Relaxed structures from a DFT study of amorphous Ru35Al65; melt-quenched

They can include metastable forms, forms that only their symmetry keeps from distorting, and reference structures, such as a clean host or a free molecule. Many lattices were held, and may come from another functional. Learned potentials proposed many of the starting structures, and made any amorphous part.

A cell of the glass (91 Al and 49 Ru atoms), relaxed in PBEsol with its volume free:
140
Lattice="12.6485 0 0 0 12.6485 0 0 0 12.6485" pbc="T T T"
Ru 6.814 3.314 0.042
Ru 3.239 6.637 0.009
Al 11.173 1.074 0.138
Al 1.392 3.719 0.091
Al 2.394 10.145 0.121
Al 1.26 0.906 0.242
Al 7.608 8.851 0.209
Ru 3.862 12.569 0.322
Ru 7.558 6.279 0.396
Al 10.266 9.267 0.537
Ru 9.717 11.758 0.545
Al 12.247 11.029 0.575
Al 8.399 1.364 0.793
Ru 0.004 5.981 0.759
Al 10.066 6.386 0.816
Al 8.945 3.938 1.019
Al 5.398 10.715 0.983
Ru 4.037 4.111 1.503
Ru 5.623 8.35 1.534
Al 5.459 2.028 1.781
Al 1.742 7.361 1.953
Ru 6.82 12.517 1.955
Al 6.435 4.677 2.117
Ru 0.998 9.663 2.149
Al 2.091 11.89 2.124
Ru 2.51 1.871 2.242
Ru 8.857 7.995 2.217
Al 8.204 10.442 2.178
Ru 12.339 0.061 2.253
Al 0.166 2.458 2.326
Al 4.365 6.412 2.29
Al 1.789 4.73 2.379
Al 3.485 9.298 2.394
Al 11.599 7.781 2.527
Al 11.483 4.839 2.684
Al 10.341 2.399 2.82
Ru 7.816 2.715 2.899
Al 4.401 12.477 2.9
Al 9.672 12.51 2.903
Ru 10.739 10.164 3
Al 8.839 5.529 3.122
Al 6.737 7.323 3.547
Al 5.892 9.952 3.593
Ru 0.562 6.266 3.923
Al 4.817 3.588 4.001
Al 6.388 1.02 4.152
Al 0.377 11.029 4.185
Al 1.328 0.774 4.311
Ru 4.286 7.977 4.282
Ru 3.079 10.819 4.297
Al 2.25 3.136 4.489
Al 8.84 8.959 4.511
Al 3.108 5.833 4.578
Ru 7.91 11.475 4.611
Ru 11.426 1.055 4.722
Al 1.836 8.431 4.731
Ru 9.827 3.815 4.808
Al 12.282 3.51 4.919
Ru 3.841 1.177 5.037
Al 8.89 1.359 4.955
Al 7.374 4.053 5.048
Al 11.758 8.874 4.982
Al 11.024 6.028 5.173
Al 10.493 11.284 5.167
Ru 5.711 5.83 5.32
Ru 8.463 6.569 5.302
Al 5.29 11.59 5.468
Ru 6.554 8.739 5.8
Ru 3.678 3.988 6.312
Al 3.931 9.352 6.316
Al 1.298 5.068 6.397
Al 2.718 11.99 6.4
Al 5.548 2.131 6.548
Ru 1.029 2.214 6.539
Ru 1.09 10.103 6.504
Ru 0.098 7.376 6.597
Al 10.637 2.314 6.74
Al 7.296 0.044 6.786
Al 12.47 12.346 6.752
Al 8.618 10.365 6.879
Ru 9.798 0.013 7.041
Al 9.187 4.839 7.012
Al 4.12 6.585 6.99
Al 10.027 7.561 7.011
Ru 7.985 2.526 7.063
Ru 11.104 9.855 7.245
Ru 11.689 4.408 7.276
Al 6.132 4.474 7.499
Al 6.925 6.913 7.487
Al 3.182 1.649 7.582
Al 6.106 10.222 7.744
Ru 4.915 12.48 7.75
Al 2.063 8.331 7.963
Ru 2.222 5.977 8.579
Ru 8.267 8.677 8.606
Ru 1.805 12.468 8.625
Al 12.371 1.556 8.652
Al 3.732 3.818 8.701
Al 12.19 6.252 8.669
Ru 4.718 8.296 8.754
Al 3.55 10.533 8.839
Al 6.602 1.357 8.96
Al 9.336 1.434 9.015
Al 0.926 3.901 8.98
Al 0.446 10.386 8.982
Al 10.391 11.406 9.068
Ru 7.803 11.676 9.093
Al 8.15 3.798 9.193
Ru 9.72 6.004 9.205
Al 10.643 8.526 9.393
Al 10.931 3.834 9.677
Ru 6.712 5.833 9.865
Ru 0.442 8.058 9.928
Ru 4.321 1.525 10.013
Al 4.24 6.071 10.014
Al 1.975 1.813 10.216
Al 6.581 9.554 10.196
Al 5.458 11.922 10.196
Al 5.657 3.543 10.485
Al 2.808 8.308 10.607
Al 12.647 12.442 10.646
Al 8.437 7.433 10.822
Al 2.834 11.976 10.839
Ru 2.934 4.136 10.929
Al 9.035 10.188 10.885
Al 8.755 0.213 11.121
Ru 12.498 2.377 11.105
Al 1.339 6.044 11.118
Ru 11.529 10.204 11.053
Al 11.32 6.558 11.17
Al 8.661 4.919 11.338
Ru 9.521 2.586 11.388
Ru 4.413 9.986 11.428
Al 5.429 7.664 11.696
Al 6.124 0.996 12.014
Ru 7.134 11.271 11.994
Al 3.785 2.331 12.41
Al 5.271 5.246 12.373
Al 0.257 8.416 12.461
Al 11.365 3.943 12.624

A cell of the glass (91 Al and 49 Ru atoms), relaxed in PBEsol with its volume free:
140
Lattice="12.68 0 0 0 12.68 0 0 0 12.68" pbc="T T T"
Al 10.257 7.655 0.027
Al 5.102 5.472 0.092
Al 10.637 4.268 0.181
Al 7.903 5.728 0.227
Ru 8.539 3.053 0.271
Ru 0.166 5.247 0.302
Al 9.562 10.283 0.293
Al 12.266 0.175 0.416
Al 6.237 0.652 0.83
Al 8.837 0.315 0.893
Ru 2.573 3.717 0.873
Al 0.083 2.908 0.972
Al 5.706 8.062 1.019
Al 2.352 8.261 1.097
Ru 8.123 8.413 1.09
Al 0 7.499 1.237
Ru 1.647 11.779 1.353
Al 2.333 1.453 1.618
Al 6.57 3.672 1.734
Ru 3.999 9.79 1.846
Al 6.573 10.548 1.901
Ru 10.675 1.628 2.015
Ru 11.057 11.357 2.005
Al 11.453 5.638 2.232
Al 0.344 9.862 2.226
Al 4.013 12.265 2.159
Ru 4.774 1.968 2.393
Ru 6.428 6.169 2.419
Al 9.349 3.865 2.485
Al 4.218 4.73 2.464
Al 1.58 5.598 2.456
Al 8.951 6.778 2.736
Ru 10.976 8.267 2.836
Al 0.138 0.439 2.96
Ru 7.83 1.962 2.961
Al 4.048 7.427 2.967
Al 9.06 9.857 2.964
Al 2.412 3.208 3.544
Ru 1.603 8.143 3.459
Al 9.156 12.466 3.491
Al 6.364 0.199 3.647
Al 11.751 3.194 3.579
Al 6.796 8.436 3.624
Al 2.418 10.663 3.639
Ru 2.432 0.699 4.08
Al 4.91 10.354 4.129
Ru 5.682 4.074 4.266
Ru 10.396 5.386 4.312
Al 11.477 10.325 4.292
Al 7.869 5.161 4.39
Al 12.368 7.112 4.538
Ru 7.346 10.734 4.545
Al 9.608 2.256 4.647
Ru 2.963 5.669 4.571
Ru 11.255 0.385 4.81
Al 4.462 1.968 4.864
Al 5.572 6.546 4.985
Al 0.58 4.703 5.082
Al 10.08 7.99 5.386
Al 3.381 8.177 5.42
Al 0.921 12.002 5.442
Al 0.607 1.87 5.477
Al 7.198 2.752 5.597
Ru 8.026 0.489 5.758
Al 1.172 9.447 5.767
Ru 3.268 11.085 6.024
Al 9.582 11.233 5.957
Ru 2.448 3.223 6.147
Ru 5.597 8.985 6.059
Al 5.583 12.287 6.145
Ru 11.373 3.218 6.167
Al 4.429 4.579 6.307
Al 9.373 4.904 6.621
Al 1.367 6.862 6.593
Ru 6.904 5.073 6.704
Ru 11.598 6.071 6.701
Al 7.641 7.641 6.664
Ru 11.877 10.767 6.65
Al 2.937 0.853 6.847
Ru 5.364 2.368 7.184
Al 11.861 0.457 7.284
Al 9.548 1.836 7.29
Al 7.47 10.53 7.289
Al 12.01 8.478 7.557
Ru 9.587 9.185 7.587
Al 0.683 4.46 7.712
Al 4.968 7.253 7.736
Ru 2.772 8.719 7.817
Ru 2.972 5.653 7.943
Al 4.711 10.359 7.919
Al 1.533 11.182 7.931
Al 7.255 0.738 8.289
Ru 0.756 2.022 8.406
Ru 9.576 12.209 8.364
Ru 4.818 0.069 8.479
Al 7.43 3.419 8.476
Al 2.974 3.246 8.601
Al 10.979 3.719 8.567
Al 5.228 4.76 8.75
Al 7.638 6.08 8.84
Al 10.25 6.9 8.76
Ru 6.871 8.645 8.931
Ru 0.392 6.805 9.039
Al 11.417 10.69 9.074
Al 2.642 0.673 9.546
Al 11.45 1.081 9.748
Al 1.052 9.207 9.692
Ru 9.075 2.253 9.809
Al 5.101 2.39 9.822
Al 2.779 7.05 9.936
Al 6.343 11.076 9.884
Al 4.553 8.931 9.952
Al 8.991 9.793 10.002
Ru 3.06 10.936 9.988
Al 1.262 4.931 10.363
Ru 11.216 8.606 10.384
Al 5.874 6.735 10.636
Al 8.612 12.595 10.598
Al 9.286 4.575 10.674
Al 0.686 11.853 10.728
Ru 11.893 3.482 10.799
Ru 3.755 4.549 10.772
Ru 8.674 7.02 10.841
Ru 6.776 4.394 10.869
Al 11.605 6.132 10.982
Ru 5.171 0.28 11.14
Al 7.096 1.914 11.34
Al 1.666 2.581 11.275
Ru 10.849 11.746 11.318
Al 7.008 8.879 11.544
Ru 0.978 7.842 11.722
Al 10.468 1.746 12.021
Ru 4.008 7.819 12.007
Ru 2.123 10.103 12.087
Al 2.961 12.664 12.095
Al 12.259 9.928 12.319
Al 4.825 10.601 12.299
Ru 7.379 11.246 12.266
Al 4.457 2.499 12.446
Al 2.479 5.925 12.473

A cell of the glass (91 Al and 49 Ru atoms), relaxed in PBEsol with its volume free:
140
Lattice="12.654 0 0 0 12.654 0 0 0 12.654" pbc="T T T"
Ru 4.648 12.271 0.047
Al 10.851 8.053 0.08
Al 7.186 11.402 0.074
Al 0.641 9.796 0.157
Ru 12.334 3.626 0.293
Ru 1.629 5.988 0.335
Al 2.119 12.172 0.355
Ru 5.542 7.405 0.608
Ru 9.197 10.087 0.92
Ru 7.546 5.158 0.994
Al 12.037 1.178 1.104
Al 4.096 1.894 1.062
Al 2.31 3.862 1.131
Al 9.015 0.474 1.185
Al 10.112 4.795 1.258
Al 7.942 2.799 1.534
Ru 2.849 10.125 1.518
Al 12.111 6.313 1.707
Ru 6.5 0.772 1.91
Ru 1.716 1.549 1.956
Al 1.475 7.906 1.992
Ru 0.24 11.689 2.01
Al 7.253 8.901 2.082
Ru 11.73 9.182 2.087
Ru 9.509 7.152 2.186
Al 3.688 5.974 2.28
Al 5.014 11.403 2.377
Ru 10.377 2.586 2.459
Al 5.7 3.8 2.53
Al 4.628 8.738 2.477
Al 10.561 11.494 2.618
Al 0.188 3.471 2.735
Al 7.885 11.375 2.681
Al 6.538 6.508 2.816
Al 2.541 12.088 3.097
Ru 1.354 5.771 3.271
Ru 3.317 3.568 3.354
Al 8.717 4.675 3.454
Al 1.1 9.919 3.477
Al 4.783 1.428 3.636
Al 9.558 9.253 3.585
Al 12.415 0.759 3.806
Al 9.154 1.04 3.835
Ru 11.276 5.142 3.888
Al 12.027 7.711 4.018
Ru 6.281 10.215 4.085
Ru 7.316 2.676 4.189
Ru 3.42 9.773 4.406
Al 2.122 1.727 4.492
Al 6.889 0.032 4.61
Al 2.311 7.491 4.642
Ru 7.532 7.869 4.627
Al 9.692 6.746 4.84
Al 11.054 2.882 4.932
Al 4.959 7.838 4.947
Ru 3.948 5.586 5.041
Al 11.619 10.803 4.969
Ru 9.215 11.564 5.011
Al 5.119 3.439 5.092
Al 1.118 4.301 5.176
Ru 1.344 11.729 5.238
Al 4.531 11.788 5.241
Al 6.548 5.766 5.582
Ru 10.246 8.879 5.984
Ru 0.248 6.691 6.093
Ru 5.421 1.237 6.187
Al 8.293 3.903 6.244
Al 0.858 9.22 6.185
Al 7.815 9.898 6.164
Al 10.716 0.584 6.278
Ru 0.29 1.6 6.283
Al 11.153 4.988 6.445
Ru 2.931 3.133 6.571
Ru 5.399 9.628 6.558
Al 2.778 0.648 6.775
Al 7.969 1.191 6.751
Ru 2.962 7.997 7.036
Al 2.998 10.497 6.958
Al 2.364 5.643 7.12
Al 8.185 7.419 7.076
Al 4.87 4.618 7.316
Ru 10.299 2.869 7.48
Al 9.433 11.386 7.484
Al 0.589 12.039 7.613
Al 0.564 3.551 7.705
Al 5.297 7.361 7.695
Al 5.691 11.898 7.731
Al 11.547 9.939 7.77
Al 10.821 7.379 7.859
Ru 7.006 5.463 8.196
Al 4.508 1.716 8.382
Al 0.713 7.501 8.452
Al 9.487 5.301 8.59
Al 6.763 9.456 8.578
Al 11.989 1.339 8.673
Al 7.974 3.19 8.776
Ru 9.174 9.333 8.754
Ru 1.193 9.951 8.818
Ru 12.063 5.34 8.914
Al 2.937 3.801 8.96
Ru 4.372 9.885 9.075
Al 9.448 1.048 9.167
Ru 1.926 1.541 9.157
Ru 6.796 1.004 9.333
Al 2.957 11.891 9.326
Ru 4.167 5.905 9.366
Ru 11.03 11.647 9.533
Al 2.822 8.16 9.74
Al 7.973 7.298 9.775
Al 8.063 11.453 9.769
Al 5.667 3.801 9.9
Al 10.58 3.378 10.056
Al 11.795 9.414 10.262
Al 0.519 3.471 10.4
Al 1.862 5.755 10.406
Ru 10.412 7.237 10.434
Al 5.461 11.594 10.486
Al 5.246 7.832 10.592
Al 0.705 11.952 10.568
Al 4.011 1.307 10.946
Ru 0.721 7.848 11.025
Ru 11.88 1.281 11.112
Ru 6.996 9.424 11.121
Ru 6.532 5.778 11.186
Al 9.46 9.702 11.17
Ru 7.945 3.134 11.305
Ru 2.614 10.348 11.326
Ru 9.094 0.236 11.444
Ru 3.148 3.606 11.363
Al 9.061 5.352 11.425
Al 12.013 5.69 11.558
Al 6.681 1.147 11.974
Al 4.066 5.786 12.024
Al 1.48 1.863 12.082
Al 10.087 2.464 12.447
Al 11.143 11.605 12.397
Al 5.753 3.729 12.504
Al 2.888 8.105 12.527
Al 4.869 9.79 12.512
Al 8.108 7.536 12.616
